Relaxed surfaces of RbNaK2In4O8 (R-3m)

Miller indices refer to the conventional cell with roughly a = 3.3 Å, c = 72.0 Å. A slab's termination, or an adsorbate's site, needn't be the most stable one. Unless it was free, the lattice is the bulk crystal's, which may come from another functional.

A (1 0 -1 16) slab (12 In, 6 K, 3 Na, 24 O and 3 Rb atoms), relaxed in r2SCAN:
48
Lattice="3.3023 0 0 0 28.4716 0 0 0 21.4607" pbc="T T F"
Rb 1.651 17.641 7.868
K 1.651 10.309 8.011
K 1.651 25.02 8.005
O 0 12.547 8.141
O 0 20.069 8.067
O 0 27.264 8.133
O 0 5.307 8.326
In 1.651 0.124 8.448
Na 1.651 3.475 8.35
In 1.651 21.398 8.426
O 0 1.614 8.509
In 1.651 6.661 8.523
O 0 8.147 8.504
In 1.651 13.887 8.462
O 0 15.369 8.487
O 0 22.88 8.478
O 1.651 0.281 10.643
O 1.651 14.067 10.644
O 1.651 21.565 10.619
In 0 1.741 10.728
Na 0 5.044 10.73
O 1.651 6.862 10.686
In 0 8.346 10.733
K 0 11.936 10.737
In 0 15.536 10.737
Rb 0 19.279 10.73
In 0 23.023 10.724
K 0 26.622 10.724
O 1.651 3.225 10.774
O 1.651 9.806 10.818
O 1.651 16.994 10.841
O 1.651 24.492 10.816
In 1.651 3.426 12.938
O 0 1.94 12.957
O 0 8.473 12.952
In 1.651 9.963 13.013
O 0 15.679 12.983
In 1.651 17.161 13.034
O 0 23.19 12.974
In 1.651 24.671 12.999
O 0 4.78 13.134
Na 1.651 6.612 13.111
O 0 11.294 13.328
O 0 26.012 13.32
O 0 18.49 13.393
K 1.651 28.25 13.45
K 1.651 13.538 13.456
Rb 1.651 20.917 13.593

A (1 0 -1 16) slab with CO added as an adsorbate (1 C, 24 In, 12 K, 6 Na, 49 O and 6 Rb atoms), relaxed in r2SCAN with the first 60 atoms held:
98
Lattice="6.6045 0 0 0 28.4716 0 0 0 21.4607" pbc="T T F"
Rb 1.651 17.641 6.618
Rb 4.953 17.641 6.618
K 1.651 10.309 6.761
K 4.953 10.309 6.761
O 0 20.069 6.817
O 3.302 20.069 6.817
K 1.651 25.02 6.755
K 4.953 25.02 6.755
O 0 12.547 6.891
O 3.302 12.547 6.891
O 0 27.264 6.883
O 3.302 27.264 6.883
Na 1.651 3.475 7.1
Na 4.953 3.475 7.1
O 0 5.307 7.076
O 3.302 5.307 7.076
In 1.651 0.124 7.198
In 4.953 0.124 7.198
In 1.651 13.887 7.212
In 4.953 13.887 7.212
O 0 15.369 7.237
O 3.302 15.369 7.237
In 1.651 21.398 7.176
In 4.953 21.398 7.176
O 0 22.88 7.228
O 3.302 22.88 7.228
O 0 1.614 7.259
O 3.302 1.614 7.259
In 1.651 6.661 7.273
In 4.953 6.661 7.273
O 0 8.147 7.254
O 3.302 8.147 7.254
O 1.651 0.281 9.393
O 4.953 0.281 9.393
O 1.651 6.862 9.436
O 4.953 6.862 9.436
O 1.651 14.067 9.394
O 4.953 14.067 9.394
O 1.651 21.565 9.369
O 4.953 21.565 9.369
In 0 1.741 9.478
In 3.302 1.741 9.478
O 1.651 3.225 9.524
O 4.953 3.225 9.524
Na 0 5.044 9.48
Na 3.302 5.044 9.48
In 0 8.346 9.483
In 3.302 8.346 9.483
K 0 11.936 9.487
K 3.302 11.936 9.487
In 0 15.536 9.487
In 3.302 15.536 9.487
Rb 0 19.279 9.48
Rb 3.302 19.279 9.48
In 0 23.023 9.474
In 3.302 23.023 9.474
K 0 26.622 9.474
K 3.302 26.622 9.474
O 1.651 24.492 9.566
O 4.953 24.492 9.566
O 4.957 9.795 9.544
O 1.651 16.997 9.583
O 4.953 17.002 9.578
O 1.656 9.785 9.702
O -0.001 1.932 11.709
O 3.303 1.927 11.706
In 1.652 3.405 11.69
In 4.954 3.41 11.689
O 3.323 8.324 11.719
O 6.539 8.495 11.698
In 4.923 9.862 11.723
O 3.304 15.74 11.731
O 6.601 15.73 11.729
O 0 23.199 11.724
O 3.302 23.199 11.724
In 1.651 24.675 11.747
In 4.953 24.675 11.747
In 1.649 17.212 11.773
In 4.955 17.207 11.767
O 0.002 4.768 11.881
O 3.301 4.759 11.884
Na 1.656 6.535 11.854
Na 4.953 6.561 11.875
In 1.806 9.792 11.953
O 3.43 11.233 12.008
O 6.316 11.591 12.139
O 3.303 18.535 12.133
O 6.604 18.536 12.133
O 0 26.018 12.066
O 3.302 26.018 12.066
K 1.695 13.73 12.192
K 1.651 28.236 12.207
K 4.953 28.238 12.207
Rb 1.651 20.939 12.361
Rb 4.953 20.937 12.362
K 4.876 13.712 12.557
C 0.584 11.261 13.093
O 0.757 11.999 14.055

A (1 0 -1 16) slab with CO added as an adsorbate (1 C, 24 In, 12 K, 6 Na, 49 O and 6 Rb atoms), relaxed in r2SCAN with the first 60 atoms held:
98
Lattice="6.6045 0 0 0 28.4716 0 0 0 21.4607" pbc="T T F"
Rb 1.651 17.641 6.618
Rb 4.953 17.641 6.618
K 1.651 10.309 6.761
K 4.953 10.309 6.761
O 0 20.069 6.817
O 3.302 20.069 6.817
K 1.651 25.02 6.755
K 4.953 25.02 6.755
O 0 12.547 6.891
O 3.302 12.547 6.891
O 0 27.264 6.883
O 3.302 27.264 6.883
Na 1.651 3.475 7.1
Na 4.953 3.475 7.1
O 0 5.307 7.076
O 3.302 5.307 7.076
In 1.651 0.124 7.198
In 4.953 0.124 7.198
In 1.651 13.887 7.212
In 4.953 13.887 7.212
O 0 15.369 7.237
O 3.302 15.369 7.237
In 1.651 21.398 7.176
In 4.953 21.398 7.176
O 0 22.88 7.228
O 3.302 22.88 7.228
O 0 1.614 7.259
O 3.302 1.614 7.259
In 1.651 6.661 7.273
In 4.953 6.661 7.273
O 0 8.147 7.254
O 3.302 8.147 7.254
O 1.651 0.281 9.393
O 4.953 0.281 9.393
O 1.651 6.862 9.436
O 4.953 6.862 9.436
O 1.651 14.067 9.394
O 4.953 14.067 9.394
O 1.651 21.565 9.369
O 4.953 21.565 9.369
In 0 1.741 9.478
In 3.302 1.741 9.478
O 1.651 3.225 9.524
O 4.953 3.225 9.524
Na 0 5.044 9.48
Na 3.302 5.044 9.48
In 0 8.346 9.483
In 3.302 8.346 9.483
K 0 11.936 9.487
K 3.302 11.936 9.487
In 0 15.536 9.487
In 3.302 15.536 9.487
Rb 0 19.279 9.48
Rb 3.302 19.279 9.48
In 0 23.023 9.474
In 3.302 23.023 9.474
K 0 26.622 9.474
K 3.302 26.622 9.474
O 1.651 24.492 9.566
O 4.953 24.492 9.566
O 1.651 9.806 9.568
O 4.953 9.806 9.568
O 1.644 16.99 9.601
O 4.944 16.991 9.612
O 0.007 1.961 11.707
O 3.311 1.959 11.707
In 1.654 3.443 11.684
In 4.956 3.444 11.684
O 0 8.468 11.701
O 3.302 8.468 11.701
O 3.289 15.62 11.728
O 6.591 15.622 11.73
O 3.243 23.29 11.671
In 1.762 24.777 11.717
In 1.65 9.957 11.764
In 4.953 9.957 11.764
In 1.611 17.094 11.791
In 4.915 17.096 11.809
O 0.317 22.78 11.838
O 0.002 4.795 11.88
O 3.303 4.795 11.88
Na 1.651 6.619 11.861
Na 4.953 6.619 11.861
In 4.891 24.78 11.883
O 0.12 26.007 11.983
O 3.301 11.286 12.081
O 6.603 11.286 12.081
O 3.357 26.18 12.06
K 1.647 13.504 12.214
K 4.949 13.504 12.212
O 3.233 18.396 12.212
O 6.547 18.408 12.197
Rb 4.666 20.754 12.212
K 1.681 28.311 12.222
K 5 28.319 12.192
C 6.114 23.177 12.824
Rb 1.455 20.456 13.28
O 6.101 22.54 13.884

A (1 0 -1 16) slab with CO added as an adsorbate (1 C, 24 In, 12 K, 6 Na, 49 O and 6 Rb atoms), relaxed in r2SCAN with the first 60 atoms held:
98
Lattice="6.6045 0 0 0 28.4716 0 0 0 21.4607" pbc="T T F"
Rb 1.651 17.641 6.618
Rb 4.953 17.641 6.618
K 1.651 10.309 6.761
K 4.953 10.309 6.761
O 0 20.069 6.817
O 3.302 20.069 6.817
K 1.651 25.02 6.755
K 4.953 25.02 6.755
O 0 12.547 6.891
O 3.302 12.547 6.891
O 0 27.264 6.883
O 3.302 27.264 6.883
Na 1.651 3.475 7.1
Na 4.953 3.475 7.1
O 0 5.307 7.076
O 3.302 5.307 7.076
In 1.651 0.124 7.198
In 4.953 0.124 7.198
In 1.651 13.887 7.212
In 4.953 13.887 7.212
O 0 15.369 7.237
O 3.302 15.369 7.237
In 1.651 21.398 7.176
In 4.953 21.398 7.176
O 0 22.88 7.228
O 3.302 22.88 7.228
O 0 1.614 7.259
O 3.302 1.614 7.259
In 1.651 6.661 7.273
In 4.953 6.661 7.273
O 0 8.147 7.254
O 3.302 8.147 7.254
O 1.651 0.281 9.393
O 4.953 0.281 9.393
O 1.651 6.862 9.436
O 4.953 6.862 9.436
O 1.651 14.067 9.394
O 4.953 14.067 9.394
O 1.651 21.565 9.369
O 4.953 21.565 9.369
In 0 1.741 9.478
In 3.302 1.741 9.478
O 1.651 3.225 9.524
O 4.953 3.225 9.524
Na 0 5.044 9.48
Na 3.302 5.044 9.48
In 0 8.346 9.483
In 3.302 8.346 9.483
K 0 11.936 9.487
K 3.302 11.936 9.487
In 0 15.536 9.487
In 3.302 15.536 9.487
Rb 0 19.279 9.48
Rb 3.302 19.279 9.48
In 0 23.023 9.474
In 3.302 23.023 9.474
K 0 26.622 9.474
K 3.302 26.622 9.474
O 1.651 24.492 9.566
O 4.953 24.492 9.566
O 1.654 9.812 9.557
O 4.95 9.812 9.558
O 1.651 16.996 9.589
O 4.953 16.996 9.589
O 3.318 1.804 11.713
O 6.552 1.968 11.678
In 4.918 3.331 11.665
O 0.001 8.533 11.687
O 3.297 8.524 11.7
In 1.646 10.02 11.75
O 0 15.689 11.732
O 3.302 15.689 11.732
O 3.302 23.183 11.724
O 6.604 23.183 11.724
In 1.65 24.656 11.748
In 4.951 24.658 11.748
In 1.8 3.279 11.814
O 3.41 4.727 11.785
In 4.957 10.009 11.751
In 1.651 17.168 11.782
In 4.953 17.168 11.782
Na 4.81 6.742 11.941
O 6.286 5.051 12.035
Na 1.712 6.834 11.973
O 3.304 11.334 12.068
O 6.602 11.348 12.067
O 0 18.499 12.141
O 3.302 18.499 12.141
O 3.298 26.001 12.071
O 6.602 26 12.07
K 1.651 13.564 12.22
K 4.953 13.561 12.22
K 1.631 28.18 12.217
K 4.955 28.189 12.225
Rb 1.651 20.907 12.358
Rb 4.953 20.909 12.354
C 0.618 4.761 12.948
O 0.862 5.532 13.861

A (1 0 -1 16) slab with CO added as an adsorbate (1 C, 24 In, 12 K, 6 Na, 49 O and 6 Rb atoms), relaxed in r2SCAN with the first 60 atoms held:
98
Lattice="6.6045 0 0 0 28.4716 0 0 0 21.4607" pbc="T T F"
Rb 1.651 17.641 6.618
Rb 4.953 17.641 6.618
K 1.651 10.309 6.761
K 4.953 10.309 6.761
O 0 20.069 6.817
O 3.302 20.069 6.817
K 1.651 25.02 6.755
K 4.953 25.02 6.755
O 0 12.547 6.891
O 3.302 12.547 6.891
O 0 27.264 6.883
O 3.302 27.264 6.883
Na 1.651 3.475 7.1
Na 4.953 3.475 7.1
O 0 5.307 7.076
O 3.302 5.307 7.076
In 1.651 0.124 7.198
In 4.953 0.124 7.198
In 1.651 13.887 7.212
In 4.953 13.887 7.212
O 0 15.369 7.237
O 3.302 15.369 7.237
In 1.651 21.398 7.176
In 4.953 21.398 7.176
O 0 22.88 7.228
O 3.302 22.88 7.228
O 0 1.614 7.259
O 3.302 1.614 7.259
In 1.651 6.661 7.273
In 4.953 6.661 7.273
O 0 8.147 7.254
O 3.302 8.147 7.254
O 1.651 0.281 9.393
O 4.953 0.281 9.393
O 1.651 6.862 9.436
O 4.953 6.862 9.436
O 1.651 14.067 9.394
O 4.953 14.067 9.394
O 1.651 21.565 9.369
O 4.953 21.565 9.369
In 0 1.741 9.478
In 3.302 1.741 9.478
O 1.651 3.225 9.524
O 4.953 3.225 9.524
Na 0 5.044 9.48
Na 3.302 5.044 9.48
In 0 8.346 9.483
In 3.302 8.346 9.483
K 0 11.936 9.487
K 3.302 11.936 9.487
In 0 15.536 9.487
In 3.302 15.536 9.487
Rb 0 19.279 9.48
Rb 3.302 19.279 9.48
In 0 23.023 9.474
In 3.302 23.023 9.474
K 0 26.622 9.474
K 3.302 26.622 9.474
O 1.651 24.492 9.566
O 4.953 24.492 9.566
O 1.651 9.807 9.569
O 4.953 9.807 9.569
O 4.955 16.983 9.568
O 1.654 16.972 9.725
O 0 1.949 11.707
O 3.302 1.949 11.707
In 1.651 3.43 11.686
In 4.953 3.43 11.686
O 3.302 8.465 11.701
O 6.603 8.465 11.701
O 6.54 15.704 11.732
In 4.914 17.053 11.743
O 0 23.232 11.731
O 3.314 23.242 11.73
In 1.652 24.711 11.745
In 4.957 24.706 11.739
In 1.649 9.948 11.765
In 4.95 9.95 11.765
O 3.315 15.524 11.751
O 0 4.786 11.881
O 3.302 4.786 11.881
Na 1.651 6.603 11.862
Na 4.953 6.604 11.862
In 1.794 16.995 11.968
O 3.297 11.282 12.083
O 6.601 11.281 12.082
O 3.424 18.42 12.066
O 0.001 26.05 12.061
O 3.303 26.052 12.06
K 1.626 13.465 12.226
O 6.274 18.801 12.232
Rb 1.709 21.091 12.224
K 1.651 28.266 12.209
K 4.953 28.264 12.208
K 4.953 13.474 12.257
Rb 4.932 21.115 12.919
C 0.574 18.459 13.145
O 0.764 19.181 14.122

A (1 0 -1 16) slab (24 In, 12 K, 6 Na, 48 O and 6 Rb atoms), relaxed in r2SCAN with the first 60 atoms held:
96
Lattice="6.6045 0 0 0 28.4716 0 0 0 21.4607" pbc="T T F"
Rb 1.651 17.641 6.618
Rb 4.953 17.641 6.618
K 1.651 10.309 6.761
K 4.953 10.309 6.761
O 0 20.069 6.817
O 3.302 20.069 6.817
K 1.651 25.02 6.755
K 4.953 25.02 6.755
O 0 12.547 6.891
O 3.302 12.547 6.891
O 0 27.264 6.883
O 3.302 27.264 6.883
Na 1.651 3.475 7.1
Na 4.953 3.475 7.1
O 0 5.307 7.076
O 3.302 5.307 7.076
In 1.651 0.124 7.198
In 4.953 0.124 7.198
In 1.651 13.887 7.212
In 4.953 13.887 7.212
O 0 15.369 7.237
O 3.302 15.369 7.237
In 1.651 21.398 7.176
In 4.953 21.398 7.176
O 0 22.88 7.228
O 3.302 22.88 7.228
O 0 1.614 7.259
O 3.302 1.614 7.259
In 1.651 6.661 7.273
In 4.953 6.661 7.273
O 0 8.147 7.254
O 3.302 8.147 7.254
O 1.651 0.281 9.393
O 4.953 0.281 9.393
O 1.651 6.862 9.436
O 4.953 6.862 9.436
O 1.651 14.067 9.394
O 4.953 14.067 9.394
O 1.651 21.565 9.369
O 4.953 21.565 9.369
In 0 1.741 9.478
In 3.302 1.741 9.478
O 1.651 3.225 9.524
O 4.953 3.225 9.524
Na 0 5.044 9.48
Na 3.302 5.044 9.48
In 0 8.346 9.483
In 3.302 8.346 9.483
K 0 11.936 9.487
K 3.302 11.936 9.487
In 0 15.536 9.487
In 3.302 15.536 9.487
Rb 0 19.279 9.48
Rb 3.302 19.279 9.48
In 0 23.023 9.474
In 3.302 23.023 9.474
K 0 26.622 9.474
K 3.302 26.622 9.474
O 1.651 24.492 9.566
O 4.953 24.492 9.566
O 1.651 9.806 9.566
O 4.953 9.806 9.566
O 1.652 16.994 9.59
O 4.954 16.995 9.59
O 0 1.942 11.707
O 3.302 1.942 11.707
In 1.651 3.428 11.687
In 4.954 3.428 11.687
O 0 8.475 11.701
O 3.302 8.475 11.701
O 0.001 15.68 11.732
O 3.302 15.68 11.733
O 0 23.192 11.724
O 3.302 23.192 11.724
In 1.651 24.672 11.748
In 4.953 24.672 11.748
In 1.651 9.966 11.762
In 4.954 9.966 11.762
In 1.653 17.163 11.784
In 4.955 17.162 11.783
O 0 4.781 11.883
O 3.303 4.781 11.883
Na 1.649 6.615 11.86
Na 4.952 6.615 11.86
O 0 11.297 12.078
O 3.302 11.297 12.078
O 0.001 18.492 12.141
O 3.305 18.492 12.142
O 0 26.013 12.069
O 3.302 26.013 12.069
K 1.652 13.54 12.207
K 4.953 13.54 12.208
K 4.953 28.25 12.198
K 1.651 28.25 12.198
Rb 1.652 20.921 12.335
Rb 4.953 20.918 12.35

A (1 0 -1 16) slab (24 In, 12 K, 6 Na, 48 O and 6 Rb atoms), relaxed in HSE06+D4 with the first 60 atoms held:
96
Lattice="6.6045 0 0 0 28.4716 0 0 0 21.4607" pbc="T T F"
Rb 1.651 17.641 6.618
Rb 4.953 17.641 6.618
K 1.651 10.309 6.761
K 4.953 10.309 6.761
O 0 20.069 6.817
O 3.302 20.069 6.817
K 1.651 25.02 6.755
K 4.953 25.02 6.755
O 0 12.547 6.891
O 3.302 12.547 6.891
O 0 27.264 6.883
O 3.302 27.264 6.883
Na 1.651 3.475 7.1
Na 4.953 3.475 7.1
O 0 5.307 7.076
O 3.302 5.307 7.076
In 1.651 0.124 7.198
In 4.953 0.124 7.198
In 1.651 13.887 7.212
In 4.953 13.887 7.212
O 0 15.369 7.237
O 3.302 15.369 7.237
In 1.651 21.398 7.176
In 4.953 21.398 7.176
O 0 22.88 7.228
O 3.302 22.88 7.228
O 0 1.614 7.259
O 3.302 1.614 7.259
In 1.651 6.661 7.273
In 4.953 6.661 7.273
O 0 8.147 7.254
O 3.302 8.147 7.254
O 1.651 0.281 9.393
O 4.953 0.281 9.393
O 1.651 6.862 9.436
O 4.953 6.862 9.436
O 1.651 14.067 9.394
O 4.953 14.067 9.394
O 1.651 21.565 9.369
O 4.953 21.565 9.369
In 0 1.741 9.478
In 3.302 1.741 9.478
O 1.651 3.225 9.524
O 4.953 3.225 9.524
Na 0 5.044 9.48
Na 3.302 5.044 9.48
In 0 8.346 9.483
In 3.302 8.346 9.483
K 0 11.936 9.487
K 3.302 11.936 9.487
In 0 15.536 9.487
In 3.302 15.536 9.487
Rb 0 19.279 9.48
Rb 3.302 19.279 9.48
In 0 23.023 9.474
In 3.302 23.023 9.474
K 0 26.622 9.474
K 3.302 26.622 9.474
O 1.651 24.492 9.566
O 4.953 24.492 9.566
O 1.651 9.796 9.562
O 4.953 9.796 9.562
O 1.651 16.985 9.584
O 4.953 16.985 9.584
O 0 1.95 11.692
O 3.302 1.95 11.692
In 1.651 3.427 11.668
In 4.953 3.427 11.668
O 0 8.485 11.687
O 3.302 8.485 11.687
In 1.651 9.965 11.74
In 4.953 9.965 11.74
O 0 15.691 11.717
O 3.302 15.691 11.717
O 0 23.199 11.709
O 3.302 23.199 11.709
In 1.651 24.672 11.728
In 4.953 24.672 11.728
In 1.651 17.164 11.759
In 4.953 17.164 11.759
O 0 4.765 11.876
O 3.302 4.765 11.876
Na 1.651 6.609 11.851
Na 4.953 6.609 11.851
O 0 11.284 12.057
O 3.302 11.284 12.057
O 0 18.48 12.115
O 3.302 18.48 12.115
O 0 25.998 12.05
O 3.302 25.998 12.05
K 1.651 13.544 12.197
K 4.953 13.544 12.197
K 1.651 28.254 12.192
K 4.953 28.254 12.192
Rb 1.651 20.928 12.327
Rb 4.953 20.928 12.327

A (1 0 -1 16) slab with CO added as an adsorbate (1 C, 24 In, 12 K, 6 Na, 49 O and 6 Rb atoms), relaxed in HSE06+D4 with the first 60 atoms held:
98
Lattice="6.6045 0 0 0 28.4716 0 0 0 21.4607" pbc="T T F"
Rb 1.651 17.641 6.618
Rb 4.953 17.641 6.618
K 1.651 10.309 6.761
K 4.953 10.309 6.761
O 0 20.069 6.817
O 3.302 20.069 6.817
K 1.651 25.02 6.755
K 4.953 25.02 6.755
O 0 12.547 6.891
O 3.302 12.547 6.891
O 0 27.264 6.883
O 3.302 27.264 6.883
Na 1.651 3.475 7.1
Na 4.953 3.475 7.1
O 0 5.307 7.076
O 3.302 5.307 7.076
In 1.651 0.124 7.198
In 4.953 0.124 7.198
In 1.651 13.887 7.212
In 4.953 13.887 7.212
O 0 15.369 7.237
O 3.302 15.369 7.237
In 1.651 21.398 7.176
In 4.953 21.398 7.176
O 0 22.88 7.228
O 3.302 22.88 7.228
O 0 1.614 7.259
O 3.302 1.614 7.259
In 1.651 6.661 7.273
In 4.953 6.661 7.273
O 0 8.147 7.254
O 3.302 8.147 7.254
O 1.651 0.281 9.393
O 4.953 0.281 9.393
O 1.651 6.862 9.436
O 4.953 6.862 9.436
O 1.651 14.067 9.394
O 4.953 14.067 9.394
O 1.651 21.565 9.369
O 4.953 21.565 9.369
In 0 1.741 9.478
In 3.302 1.741 9.478
O 1.651 3.225 9.524
O 4.953 3.225 9.524
Na 0 5.044 9.48
Na 3.302 5.044 9.48
In 0 8.346 9.483
In 3.302 8.346 9.483
K 0 11.936 9.487
K 3.302 11.936 9.487
In 0 15.536 9.487
In 3.302 15.536 9.487
Rb 0 19.279 9.48
Rb 3.302 19.279 9.48
In 0 23.023 9.474
In 3.302 23.023 9.474
K 0 26.622 9.474
K 3.302 26.622 9.474
O 1.651 24.492 9.566
O 4.953 24.492 9.566
O 1.651 9.797 9.564
O 4.953 9.798 9.564
O 4.957 16.971 9.561
O 1.655 16.962 9.717
O 0 1.954 11.689
O 3.302 1.954 11.689
In 1.651 3.43 11.666
In 4.953 3.43 11.666
O 3.302 8.473 11.684
O 6.604 8.474 11.685
In 1.649 9.947 11.741
In 4.951 9.95 11.741
O 3.313 15.527 11.737
O 6.538 15.712 11.716
In 4.917 17.047 11.721
O -0.001 23.24 11.712
O 3.31 23.249 11.712
In 1.651 24.716 11.723
In 4.955 24.706 11.718
O 0 4.77 11.872
O 3.302 4.77 11.872
Na 1.651 6.598 11.851
Na 4.953 6.599 11.851
In 1.803 16.997 11.934
O 3.435 18.401 12.035
O 3.303 26.039 12.043
O 6.604 26.037 12.044
O 3.298 11.269 12.063
O 6.602 11.269 12.061
K 1.63 13.459 12.213
K 4.952 13.474 12.238
O 6.278 18.797 12.217
Rb 1.691 21.129 12.232
K 1.651 28.267 12.195
K 4.953 28.263 12.195
Rb 4.913 21.098 12.87
C 0.589 18.452 13.101
O 0.784 19.147 14.092
